Relaxed surfaces of TaC (Fm-3m)

Miller indices refer to the conventional cell with roughly a = 4.4 Å. A slab's termination, or an adsorbate's site, needn't be the most stable one. Unless it was free, the lattice is the bulk crystal's, which may come from another functional.

A (111) slab with Ta beyond the crystal's formula (5 C and 6 Ta atoms), relaxed in PBEsol:
11
Lattice="3.1393 0 0 -1.5697 2.7187 0 0 0 27.7163" pbc="T T F"
Ta 0 0 7.549
C 1.57 0.906 8.682
Ta 0 1.812 9.981
C 0 0 11.285
Ta 1.57 0.906 12.599
C 0 1.812 13.858
Ta 0 0 15.117
C 1.57 0.906 16.431
Ta 0 1.812 17.735
C 0 0 19.034
Ta 1.57 0.906 20.168

A (111) slab (12 C and 12 Ta atoms), relaxed in PBEsol:
24
Lattice="3.1393 0 0 0 5.4375 0 0 0 30.2795" pbc="T T F"
C 0 1.713 7.642
Ta 1.57 2.625 8.655
Ta 0 0.073 8.813
C 1.57 0.91 10.001
C 0 3.622 9.979
Ta 0 1.828 11.278
Ta 1.57 4.502 11.309
C 1.57 2.721 12.57
C 0 5.435 12.569
Ta 1.57 0.918 13.85
Ta 0 3.621 13.884
C 0 1.812 15.14
C 1.57 4.531 15.14
Ta 0 0.004 16.396
Ta 1.57 2.707 16.43
C 1.57 0.904 17.709
C 0 3.628 17.71
Ta 0 1.797 19.001
Ta 1.57 4.561 18.971
C 0 0.003 20.3
C 1.57 2.715 20.278
Ta 0 3.552 21.467
Ta 1.57 1 21.625
C 0 1.912 22.637
